Relaxed surfaces of La5YO14N2 (P-1)

Miller indices refer to the conventional cell with roughly a = 13.7 Å, b = 12.9 Å, c = 4.0 Å, alpha = 81.3°, beta = 90.1°, gamma = 88.1°. A slab's termination, or an adsorbate's site, needn't be the most stable one. Unless it was free, the lattice is the bulk crystal's, which may come from another functional.

A (010) slab (10 La, 4 N, 28 O and 2 Y atoms), relaxed in r2SCAN:
44
Lattice="4.0534 0 0 -0.0794 13.4987 0 0 0 27.0795" pbc="T T F"
O 0.95 7.894 7.929
O 3.467 3.692 8.605
La 2.981 6.996 8.637
La 0.955 10.099 8.74
O 1.822 0.389 8.765
O 3.076 12.177 8.812
O 0.929 5.104 9.239
O 2.982 9.236 9.31
N 2.622 13.248 9.312
N 0.309 3.999 9.377
O 0.62 3.273 10.368
O 3.165 0.119 10.454
O 3 6.813 10.883
O 0.966 10.414 10.952
La 2.995 9.121 11.902
La 0.985 5.78 12.009
Y 3.031 2.312 12.107
La 0.93 12.423 12.099
O 1.009 1.354 12.47
O 2.976 4.368 12.543
O 0.977 8.022 12.723
O 2.966 11.594 12.799
O 3.034 2.109 14.281
O 0.969 5.681 14.357
O 3.023 9.335 14.537
O 0.937 12.349 14.61
La 1.017 1.28 14.98
Y 2.968 11.391 14.972
La 0.962 7.923 15.07
La 3.005 4.582 15.178
O 0.98 3.289 16.128
O 3 6.89 16.197
O 2.914 0.085 16.626
O 1.326 10.43 16.711
N 1.637 9.704 17.702
N 3.378 0.455 17.768
O 3.017 4.467 17.769
O 1.017 8.599 17.84
O 2.924 1.526 18.268
La 0.992 3.604 18.34
O 0.124 13.314 18.315
La 3.019 6.707 18.442
O 2.532 10.011 18.475
O 0.997 5.809 19.15

A (100) slab (10 La, 4 N, 28 O and 2 Y atoms), relaxed in r2SCAN:
44
Lattice="4.0534 0 0 2.0278 12.8886 0 0 0 29.967" pbc="T T F"
O 3.559 1.793 8.427
O 1.072 3.281 8.538
N 0.555 2.19 8.929
La 3.014 4.972 9.433
O 3.009 7.364 9.559
O 1.088 1.553 9.881
O 0.991 5.593 10.271
Y 5.04 7.744 10.376
O 3.563 9.744 11.226
O 3.053 3.872 11.389
O 4.45 11.716 11.427
La 3.04 1.619 11.8
N 3.734 10.807 11.868
O 5.119 7.442 12.454
O 1.027 2.265 12.697
La 1.038 4.838 12.747
O 3.171 10.925 13
O 3.074 5.686 13.827
La 3.077 8.025 13.849
O 3.063 0.835 14.075
O 5.114 9.141 14.832
La 1.037 1.682 14.966
La 5.123 11.42 15.001
O 1.046 3.962 15.135
O 3.098 12.268 15.892
La 3.083 5.078 16.118
O 3.087 7.416 16.14
O 2.989 2.177 16.967
La 5.122 8.264 17.22
O 5.133 10.837 17.27
O 1.041 5.66 17.513
N 2.426 2.295 18.099
La 3.121 11.483 18.167
O 1.711 1.387 18.54
O 3.108 9.231 18.578
O 2.598 3.359 18.741
Y 1.12 5.359 19.591
O 5.169 7.509 19.696
O 5.073 11.549 20.086
O 3.152 5.739 20.408
La 3.146 8.13 20.534
N 5.606 10.912 21.038
O 5.089 9.821 21.429
O 2.601 11.309 21.54

A (21-1) slab (40 La, 16 N, 112 O and 8 Y atoms), relaxed in r2SCAN with the first 84 atoms held:
176
Lattice="14.2512 0 0 3.6867 15.3504 0 0 0 27.5468" pbc="T T F"
O 10.405 0.7 11.227
O 13.188 12.022 11.288
O 9.415 14.825 11.315
O 12.425 7.897 11.419
O 2.212 8.588 11.432
O 5.507 9.749 11.534
O 9.21 10.912 11.481
O 7.249 14.912 11.453
O 4.915 2.73 11.627
O 5.552 4.809 11.646
O 8.258 6.856 11.615
N 5.789 3.571 11.722
O 7.025 3.214 11.853
La 3.462 11.111 11.917
N 8.336 14.512 11.879
La 4.381 14.762 12.019
Y 8.441 1.005 12.116
La 9.257 4.836 12.131
La 13.776 9.89 12.129
La 14.841 13.677 12.066
La 11.913 2.149 12.192
Y 12.728 5.979 12.208
La 11.081 12.446 12.194
La 6.224 7.573 12.305
La 10.015 8.659 12.257
N 2.269 7.824 12.445
La 7.143 11.225 12.406
O 14.145 3.771 12.471
N 1.13 3.414 12.602
O 12.912 0.129 12.708
O 1.366 2.176 12.677
O 2.003 4.254 12.697
O 15.646 11.423 12.843
O 5.098 12.586 12.789
O 3.356 7.424 12.871
O 8.393 13.747 12.892
O 12.432 14.438 12.905
O 15.442 7.51 13.008
O 11.668 10.313 13.035
O 10.765 6.285 13.097
O 9.639 2.62 13.154
O 7.639 9.101 13.28
O 4.696 14.98 14.266
O 12.134 2.446 14.45
O 13.261 6.111 14.393
O 7.458 1.221 14.538
O 14.918 13.768 14.511
O 14.154 9.643 14.642
O 5.292 1.307 14.676
O 3.942 10.335 14.655
O 10.94 12.658 14.704
O 6.645 4.477 14.85
O 9.987 8.603 14.838
O 7.237 11.495 14.758
N 7.519 5.317 14.945
O 7.282 6.555 14.87
N 6.379 0.908 15.102
O 8.754 4.96 15.076
La 5.192 12.857 15.14
La 2.424 1.158 15.242
La 12.884 0.073 15.289
Y 10.171 2.752 15.339
La 13.643 3.895 15.416
La 10.986 6.582 15.354
Y 14.458 7.726 15.431
La 15.505 11.636 15.353
La 12.81 14.192 15.417
La 7.954 9.319 15.528
La 11.745 10.405 15.481
La 8.873 12.971 15.63
O 1.624 5.517 15.694
N 3.999 9.57 15.668
N 2.859 5.16 15.825
O 14.642 1.875 15.932
O 3.096 3.922 15.9
O 3.733 6.001 15.92
O 6.828 14.333 16.012
O 6.436 0.143 16.115
O 10.475 0.834 16.128
O 5.086 9.17 16.094
O 17.376 13.169 16.066
O 2.92 9.256 16.232
O 12.495 8.031 16.32
O 13.398 12.059 16.259
O 15.406 11.43 7.815
O 12.761 0.438 8.042
O 5.626 1.245 8.009
O 12.244 14.294 7.987
O 3.458 1.449 8.14
O 9.667 2.686 8.101
N 4.556 1.935 8.244
O 6.66 5.304 8.192
O 3.869 7.998 8.225
O 14.671 6.957 8.279
O 11.531 10.265 8.263
O 10.722 6.277 8.384
O 7.625 9.206 8.48
O 8.035 13.381 8.522
O 4.752 3.144 8.572
La 16.002 9.393 8.564
La 7.541 3.207 8.724
O 5.889 13.69 8.739
La 4.624 5.973 8.845
La 16.774 12.955 8.759
La 10.046 0.413 8.87
La 13.101 11.951 8.893
N 13.21 1.074 9.028
Y 10.882 4.301 9.014
La 12.098 8.168 9.048
N 6.907 13.044 8.967
Y 10.441 14.626 8.973
La 8.354 6.997 9.133
La 5.464 9.474 9.142
La 9.424 10.704 9.113
N 14.849 6.156 9.241
O 12.605 2.117 9.419
O 3.358 10.793 9.511
O 14.806 13.728 9.482
O 14.208 0.666 9.637
O 1.732 5.787 9.563
O 14.053 9.642 9.68
O 6.845 11.969 9.663
O 10.758 12.712 9.785
O 7.856 0.926 9.932
O 8.926 4.61 9.881
O 13.831 5.747 9.866
O 9.995 8.593 9.925
O 5.915 7.34 10.047
O 17.198 13.222 11.013
O 11.491 4.377 11.159
O 11.408 4.354 16.388
O 9.388 10.86 16.534
O 2.733 1.391 17.5
O 12.904 0.138 17.622
O 15.043 7.806 17.615
O 9.069 2.984 17.681
O 13.974 4.121 17.666
O 15.828 11.369 17.762
O 8.691 8.065 17.91
O 5.49 12.112 17.884
O 12.533 14.44 17.866
O 6.916 2.944 17.983
O 8.977 13.288 18.036
O 10.295 6.614 18.128
O 11.78 10.354 18.065
N 8.05 2.575 18.305
La 14.545 1.734 18.414
La 17.162 13.377 18.434
La 6.871 14.608 18.404
La 10.801 0.563 18.499
Y 12.017 4.431 18.533
N 9.689 7.657 18.519
Y 16.145 9.455 18.574
N 5.428 11.037 18.58
La 4.024 2.758 18.702
La 12.853 8.318 18.677
La 13.485 12.13 18.654
La 15.359 5.524 18.823
O 6.446 10.392 18.807
La 9.812 11.126 18.788
O 3.896 5.587 18.975
O 4.3 10.7 19.024
La 10.584 14.688 18.983
O 4.71 14.875 19.066
O 12.177 2.454 19.163
O 4.779 0.733 19.322
O 8.229 1.774 19.268
N 4.092 6.797 19.303
O 15.055 13.817 19.284
O 1.989 3.427 19.354
O 13.233 6.045 19.446
O 5.19 7.282 19.406
O 3.022 7.486 19.538
O 10.138 8.293 19.505
O 14.342 9.787 19.559
O 11.18 12.652 19.732

A (221) slab (40 La, 16 N, 112 O and 8 Y atoms), relaxed in r2SCAN with the first 78 atoms held:
176
Lattice="14.2503 0 0 3.6179 15.2828 0 0 0 27.9315" pbc="T T F"
O 9.037 7.638 11.484
O 5.789 11.1 11.548
O 9.823 11.787 11.537
O 13.018 8.753 11.66
O 2.461 9.907 11.723
O 11.671 1.257 11.809
N 6.159 12.298 11.755
O 13.953 12.793 11.793
O 16.671 14.854 11.783
O 12.485 4.512 12.143
La 4.522 8.564 12.087
La 3.62 4.93 12.188
N 3.481 1.227 12.25
La 6.672 2.214 12.347
Y 10.136 3.35 12.274
La 7.393 5.998 12.26
La 8.45 9.778 12.306
La 12.926 14.789 12.347
N 12.499 0.493 12.444
La 11.147 7.225 12.388
La 12.205 11.005 12.434
Y 9.461 13.653 12.42
La 15.978 12.073 12.506
La 15.076 8.439 12.607
O 7.112 12.491 12.551
O 4.309 0.463 12.885
O 2.926 2.149 12.91
O 5.644 4.21 12.9
N 13.438 4.705 12.938
O 2.886 7.096 12.971
O 6.579 8.25 13.033
O 13.808 5.903 13.146
O 9.774 5.215 13.157
O 10.561 9.365 13.21
O 8.944 1.748 13.317
O 11.425 13.355 13.31
O 13.988 3.767 13.523
O 14.573 10.562 13.476
O 12.681 0.645 13.636
O 5.187 14.638 14.295
O 3.881 11.516 14.409
O 3.295 4.721 14.455
O 6.443 1.927 14.621
O 8.924 13.535 14.615
O 7.308 5.918 14.722
O 4.06 9.38 14.786
O 8.094 10.068 14.774
O 11.289 7.033 14.898
O 14.982 8.187 14.961
N 4.43 10.578 14.993
O 12.224 11.073 15.031
O 14.942 13.134 15.021
O 13.56 14.82 15.047
La 2.793 6.844 15.325
O 10.756 2.792 15.38
La 1.891 3.21 15.426
Y 8.407 1.63 15.511
La 5.663 4.278 15.497
La 6.721 8.058 15.544
N 5.369 14.79 15.488
La 4.943 0.494 15.585
La 9.418 5.505 15.625
La 11.196 13.069 15.584
La 10.476 9.285 15.672
La 14.249 10.353 15.743
Y 7.732 11.933 15.658
N 14.388 14.056 15.681
La 13.347 6.719 15.844
O 5.383 10.771 15.789
O 1.197 0.429 16.148
O 3.915 2.49 16.138
O 6.197 14.026 16.123
N 11.709 2.985 16.176
O 15.407 5.376 16.209
O 4.85 6.53 16.271
O 8.045 3.496 16.395
O 12.079 4.183 16.383
O 8.831 7.645 16.447
O 6.867 8.23 7.994
O 12.87 2.958 8.073
O 5.83 3.918 8.109
O 10.013 5.397 8.146
O 8.856 1.605 8.326
O 7.741 12.539 8.255
O 10.73 9.347 8.449
O 15.641 14.377 8.434
O 4.163 11.703 8.463
O 11.607 13.305 8.51
O 6.725 14.439 8.541
O 14.207 6.323 8.728
La 6.259 10.286 8.731
O 14.638 10.436 8.663
N 7.708 13.736 8.701
La 5.505 6.715 8.933
La 11.011 1.087 8.974
La 8.521 3.896 8.999
N 13.64 2.65 9.063
N 5.356 3.388 9.149
Y 11.815 5.032 9.132
La 9.143 7.703 9.074
La 3.419 13.717 9.136
O 13.96 1.459 9.221
La 10.163 11.469 9.19
Y 11.265 15.248 9.186
La 12.844 8.944 9.299
La 2.547 10.215 9.328
La 13.886 12.641 9.311
O 8.738 14.145 9.323
N 15.214 6.507 9.46
O 5.919 2.373 9.638
O 4.367 3.899 9.703
O 1.759 5.606 9.726
O 7.442 5.934 9.667
O 4.631 8.861 9.668
O 13.967 3.542 9.85
O 15.4 7.683 9.922
O 8.188 10.003 9.868
O 11.53 6.897 10.028
O 10.723 3.405 10.085
O 12.264 11.042 10.105
O 13.237 14.978 10.092
O 16.34 12.319 10.259
O 3.286 1.065 11.065
O 5.053 6.454 11.209
O 5.606 13.236 11.179
O 8.181 3.625 11.328
O 10.67 15.253 11.361
O 7.198 0.03 16.57
O 9.687 11.658 16.604
O 12.815 8.829 16.722
O 12.262 2.047 16.753
O 14.583 14.217 16.866
O 1.528 2.964 17.673
O 4.631 0.305 17.84
O 5.604 4.241 17.826
O 7.146 11.878 17.846
O 6.338 8.386 17.903
O 2.468 7.6 18.01
O 9.68 5.279 18.064
O 3.902 11.741 18.082
O 16.109 9.677 18.206
O 13.501 11.384 18.228
O 13.237 6.422 18.264
O 10.426 9.349 18.264
O 11.949 12.909 18.293
N 2.655 8.776 18.472
O 9.13 1.138 18.608
La 3.982 2.641 18.62
La 15.321 5.068 18.603
La 5.024 6.339 18.632
Y 6.603 0.035 18.745
La 7.705 3.814 18.741
O 3.909 13.824 18.711
La 14.449 1.565 18.795
Y 6.054 10.251 18.8
N 12.512 11.894 18.783
La 8.725 7.58 18.857
La 9.347 11.387 18.933
N 4.228 12.633 18.868
La 12.363 8.568 18.998
La 6.858 14.195 18.958
N 10.16 1.547 19.23
La 11.609 4.997 19.2
O 3.661 8.96 19.203
O 3.231 4.847 19.269
O 11.144 0.843 19.39
O 6.261 1.978 19.421
O 2.227 0.905 19.498
O 13.705 3.58 19.468
O 7.138 5.935 19.483
O 9.012 13.678 19.606
O 10.127 2.743 19.676
O 7.855 9.886 19.786
O 12.039 11.365 19.822
O 11.001 7.053 19.938
O 4.998 12.325 19.858

A (1-10) slab (20 La, 8 N, 56 O and 4 Y atoms), relaxed in r2SCAN:
88
Lattice="4.0534 0 0 -2.1072 18.8108 0 0 0 37.3762" pbc="T T F"
O -0.734 11.114 8.315
O -0.117 9.075 8.739
N -0.026 10.307 8.927
O 1.06 6.222 9.676
O 0.807 10.742 9.788
Y 3.085 7.058 9.968
La -1.087 12.845 10.584
O 0.935 13.965 10.69
La 1.053 4.415 11.262
O 3.075 5.441 11.426
O 3.005 8.302 11.666
O 2.989 2.55 11.77
O -1.093 11.207 12.13
La 0.977 9.653 12.26
O -1.086 14.061 12.617
O 0.448 1.333 12.729
N 3.493 2.029 12.816
La 0.94 15.061 12.778
O 1.01 4.957 13.441
La 3.024 6.602 13.719
O 2.982 2.285 13.941
O 0.987 7.949 13.887
O 0.961 10.805 14.299
O -1.021 16.519 14.341
La -1.074 12.192 14.423
O 0.95 13.767 14.61
La 1.022 3.656 15.33
N -1.421 17.017 15.432
O 3.033 4.745 15.506
O 1.811 17.912 15.476
La 0.974 9.145 15.938
O 3.007 7.674 16.031
O -1.032 10.557 16.52
O -0.96 16.499 16.521
O -1.101 13.404 16.768
La 0.918 14.475 16.814
O 1.807 1.439 17.06
O 0.992 4.723 17.507
La 3.017 5.951 17.523
N 2.453 1.207 18.085
Y -1.099 11.776 18.216
O 2.614 0.032 18.503
O 1.017 7.678 18.613
O 0.922 12.695 18.596
O 2.957 2.156 18.764
O 0.945 15.949 18.78
O 1.36 9.801 18.873
Y -1.087 16.868 19.16
N 1.521 8.626 19.291
La 0.957 3.882 19.854
O 2.982 5.111 19.869
O 2.167 8.394 20.316
La 0.949 14.169 20.562
O -1.086 15.24 20.609
O -1.227 12.145 20.855
O -1.154 18.087 20.856
O 0.967 2.159 21.346
La 3 0.688 21.438
O 0.941 5.088 21.87
O 0.056 10.732 21.9
N -0.766 11.627 21.945
La 2.952 6.177 22.047
O 0.917 14.877 22.766
O -1.166 12.125 23.036
La -1.113 16.452 22.953
O 0.906 17.839 23.077
O 0.992 7.548 23.435
O 2.987 1.884 23.49
La 0.95 3.231 23.657
O 2.964 4.876 23.935
N 0.481 7.805 24.56
O -0.527 8.5 24.648
La 0.927 13.583 24.598
O -1.101 14.583 24.759
La 2.997 0.18 25.116
O -1.094 17.437 25.246
O 0.985 7.283 25.606
O 0.969 1.531 25.711
O 0.899 4.392 25.95
La 2.921 5.418 26.114
O 0.931 14.68 26.686
La -1.1 15.799 26.792
Y 0.889 2.775 27.408
O 1.06 17.902 27.588
O 2.914 3.611 27.701
N 1.893 18.337 28.449
O 0.037 0.759 28.637
O -1.453 17.53 29.061

A (22-1) slab (40 La, 16 N, 112 O and 8 Y atoms), relaxed in r2SCAN with the first 74 atoms held:
176
Lattice="15.7869 0 0 -5.4299 15.4707 0 0 0 28.2287" pbc="T T F"
O 7.252 2.352 11.786
O 7.999 12.023 11.951
N 2.707 13.698 11.956
O 2.572 12.484 12.133
O -0.825 13.083 12.083
O -2.995 13.218 12.091
N -1.846 13.742 12.126
La 13.436 1.24 12.211
La 9.505 1.375 12.304
O -1.788 15.025 12.265
La 1.543 1.365 12.366
Y 5.459 1.461 12.403
O 9.433 6.085 12.644
O 13.286 6.819 12.631
O 10.169 15.317 12.57
O 2.151 14.534 12.71
O 6.003 15.268 12.698
O 5.267 6.037 12.771
Y -0.379 4.421 12.939
La 3.536 4.518 12.975
La 11.361 4.508 13.038
La 7.43 4.643 13.131
O 1.437 6.328 13.076
N 1.496 7.612 13.216
O -2.923 8.87 13.209
O 2.644 8.135 13.25
O 0.475 8.27 13.259
N 12.729 7.656 13.386
O 7.437 9.33 13.39
O 9.425 3.287 13.638
O 13.614 3.53 13.556
O 10.233 12.644 13.594
O 5.297 3.213 13.685
O 1.471 3.435 13.79
La 5.489 7.991 13.892
O 5.539 12.22 13.901
La 9.254 7.93 13.983
La 8.284 11.506 14.245
O 11.999 7.216 14.328
La -3.738 11.445 14.336
O 5.711 0.53 14.438
O 1.884 0.752 14.544
O 13.543 0.678 14.591
O 7.305 6.791 14.635
O 9.354 0.435 14.673
O 10.101 10.106 14.838
N 4.809 11.78 14.843
O 4.674 10.566 15.02
O 1.277 11.165 14.97
O -0.893 11.3 14.978
N 0.256 11.824 15.013
La 10.108 14.793 15.098
O 0.314 13.108 15.152
La 6.177 14.928 15.191
La -1.785 14.918 15.253
Y 2.13 15.014 15.29
O 11.535 4.168 15.531
O -0.399 4.901 15.518
O -3.516 13.399 15.457
O 4.253 12.617 15.597
O 8.105 13.35 15.585
O 7.369 4.119 15.658
Y 1.723 2.504 15.826
La 5.638 2.6 15.862
La 13.463 2.59 15.925
La 9.532 2.725 16.018
O 3.539 4.41 15.963
N 3.598 5.694 16.103
O 4.746 6.218 16.137
O 2.577 6.353 16.146
O -0.821 6.952 16.096
N -0.956 5.738 16.273
O 9.539 7.412 16.277
O -0.071 1.613 16.443
O 11.309 1.315 7.786
O 6.857 1.059 8.041
O 0.089 0.166 8.239
La 9.532 0.132 8.37
La 13.092 0.064 8.522
O 1.543 4.559 8.842
O 13.413 4.789 8.778
N 6.354 0.412 9.018
O 9.329 4.506 8.991
N 0.955 0.454 9.088
O 1.476 1.609 9.075
O 5.261 4.339 9.089
O 5.771 14.309 9.081
O 1.292 14.732 9.247
La 11.362 3.307 9.373
La -0.575 3.521 9.398
O -0.811 8.024 9.44
La 7.412 3.34 9.543
Y 3.391 3.55 9.563
O 13.483 1.905 9.666
O 3.351 7.969 9.72
O -1.087 10.169 9.732
O 5.514 1.005 9.754
O 9.3 1.677 9.845
N -0.392 9.191 9.828
La 1.537 6.54 9.949
O 7.397 7.883 9.953
O -4.131 15.109 9.966
Y 13.334 6.358 10.146
O 11.616 8.489 10.174
La 9.269 6.404 10.296
La 5.399 6.551 10.348
O 0.789 9.215 10.283
O 5.282 11.184 10.518
O 8.158 14.578 10.586
O 3.226 5.277 10.85
O 11.541 5.435 10.766
N 10.989 9.36 10.824
O 7.351 5.199 10.871
O -0.605 5.447 10.928
La 3.499 9.895 10.859
O 11.364 10.531 10.887
O 3.469 14.141 11.044
La 7.131 9.842 11.076
La 6.126 13.43 11.207
O 9.912 9 11.415
O 3.607 2.494 11.533
La 9.946 13.386 11.463
O -0.189 2.709 11.582
O 11.432 2.607 11.671
O 5.174 8.702 11.758
O -3.423 10.733 16.471
O 7.37 1.256 16.647
O 11.536 1.358 16.558
O 3.574 1.471 16.696
La 7.592 6.049 16.766
O 7.626 10.435 16.813
La 11.412 6.006 17.022
O -1.718 5.294 17.185
La 10.407 9.594 17.152
O 6.175 8.904 17.341
O 2.357 13.989 17.301
La -1.748 9.541 17.37
N 6.55 10.076 17.405
O -1.475 14.159 17.379
O 10.188 14.237 17.358
O 5.997 14 17.463
O 9.38 4.857 17.642
O 12.256 8.252 17.71
O 0.963 10.221 17.946
La -3.648 12.885 17.881
La 8.269 13.032 17.933
O 5.922 10.947 18.055
Y 4.204 13.078 18.082
O 5.882 4.327 18.262
O 10.142 11.553 18.276
La 0.214 12.896 18.279
O 13.668 2.288 18.384
N 2.144 10.245 18.401
O 1.667 2.96 18.475
O 2.839 9.267 18.497
O -1.599 11.467 18.509
O 9.486 2.06 18.562
Y 3.791 0.415 18.666
La 15.556 0.625 18.686
La 7.756 0.444 18.831
O 2.563 11.412 18.789
La 11.606 0.658 18.855
O 0.459 4.704 18.982
N 6.226 3.511 19.141
O 11.767 5.127 19.148
O -3.51 15.097 19.139
O 5.705 2.356 19.154
N 0.827 3.553 19.21
O 8.209 14.93 19.238
O 0.208 14.877 19.386
O 4.126 14.647 19.451
La 9.876 3.901 19.707
La 13.437 3.833 19.859
O 7.093 3.799 19.989
O 0.324 2.906 20.188
O 11.659 2.65 20.442

A (001) slab (30 La, 12 N, 84 O and 6 Y atoms), relaxed in r2SCAN with the first 58 atoms held:
132
Lattice="13.0471 0 0 0.2237 13.4971 0 0 0 29.1529" pbc="T T F"
O 9.836 6.661 12.168
O 2.485 13.094 12.185
Y 8.551 2.177 12.343
La 8.954 9.013 12.309
N 11.567 13.231 12.256
O 8.198 4.24 12.462
O 8.124 11.5 12.467
O 6.407 2.023 12.682
O 6.332 9.284 12.687
La 5.577 4.511 12.84
Y 5.979 11.346 12.806
N 2.964 0.293 12.892
O 12.045 0.43 12.964
O 4.694 6.863 12.98
O 2.984 4.414 13.238
O 4.389 13.415 13.188
O 2.59 1.419 13.325
La 2.44 6.698 13.324
O 0.201 7.714 13.692
La 12.459 9.995 13.827
O 11.978 4.846 13.921
O 10.241 10.298 14.165
O 2.284 10.397 14.223
La 9.053 5.66 14.347
O 8.505 1.259 14.4
N 11.885 3.693 14.447
O 8.411 7.936 14.439
La 9.139 12.32 14.365
O 10.753 3.149 14.478
O 6.75 5.602 14.713
N 3.276 9.844 14.706
O 4.408 10.388 14.675
La 6.021 1.217 14.788
La 6.108 7.878 14.806
O 6.656 12.278 14.753
O 12.877 3.14 14.93
O 4.92 3.24 14.988
O 3.182 8.691 15.232
La 2.702 3.542 15.325
O 1.913 5.823 15.461
La 12.721 6.839 15.829
O 12.571 12.118 15.828
O 12.177 9.123 15.915
O 10.772 0.123 15.965
O 10.466 6.674 16.173
O 3.115 13.108 16.189
Y 9.181 2.191 16.347
La 9.584 9.026 16.313
N 12.197 13.244 16.261
O 8.828 4.253 16.466
O 8.754 11.514 16.471
O 7.037 2.037 16.686
O 6.962 9.298 16.691
La 6.207 4.524 16.844
Y 6.609 11.36 16.81
N 3.594 0.306 16.896
O 12.675 0.443 16.968
O 5.324 6.876 16.984
O 10.015 1.466 7.604
O 8.752 13.405 7.829
N 9.76 0.264 7.871
O 10.852 12.96 8.208
Y 7.803 2.323 8.507
O 5.736 2.138 8.671
O 7.548 4.352 8.696
La 4.967 4.516 9.083
O 2.457 4.492 9.188
O 4.066 6.88 9.192
La 1.874 6.671 9.259
O 12.737 7.935 9.652
La 11.871 10.018 9.92
O 11.252 4.828 10.071
O 9.725 10.383 10.111
La 8.432 12.228 10.326
O 7.878 1.254 10.404
O 10.174 3.013 10.549
N 11.254 3.663 10.548
La 8.41 5.669 10.488
O 7.712 7.824 10.6
La 5.415 1.144 10.723
O 6.067 5.559 10.811
O 6.181 12.363 10.823
La 5.463 7.856 10.935
O 4.284 3.238 10.953
O 12.29 3.166 11.017
O 1.507 10.444 11.001
N 2.563 9.807 11.146
La 2.042 3.626 11.232
O 3.676 10.356 11.152
O 2.515 8.532 11.278
O 1.305 5.856 11.373
La 12.118 6.88 11.701
O 11.962 12.107 11.827
O 10.139 0.091 11.947
O 11.516 9.124 11.903
O 3.644 4.413 17.25
O 5.022 13.447 17.205
O 3.199 1.43 17.325
La 3.043 6.657 17.452
O 0.809 7.682 17.78
O 12.645 5.005 17.875
La 13.119 9.912 17.921
O 11.485 3.181 18.001
N 12.598 3.731 18.007
O 2.871 10.372 18.136
O 0.606 3.094 18.152
La 9.698 5.681 18.218
O 10.877 10.299 18.199
O 8.98 1.175 18.329
O 9.094 7.978 18.342
La 9.746 12.394 18.43
O 7.449 5.713 18.553
N 3.907 9.874 18.605
O 4.986 10.524 18.604
La 6.751 7.869 18.665
O 7.283 12.283 18.749
La 6.728 1.309 18.826
O 5.436 3.154 19.042
O 3.908 8.709 19.082
La 3.29 3.519 19.232
O 2.424 5.602 19.501
La 0.24 6.867 19.894
O 11.095 6.657 19.961
O 12.704 9.046 19.965
La 10.193 9.021 20.07
O 7.613 9.185 20.457
O 9.425 11.4 20.482
Y 7.358 11.215 20.646
O 4.309 0.577 20.945
O 6.409 0.132 21.324
N 5.401 13.273 21.282
O 5.146 12.071 21.549
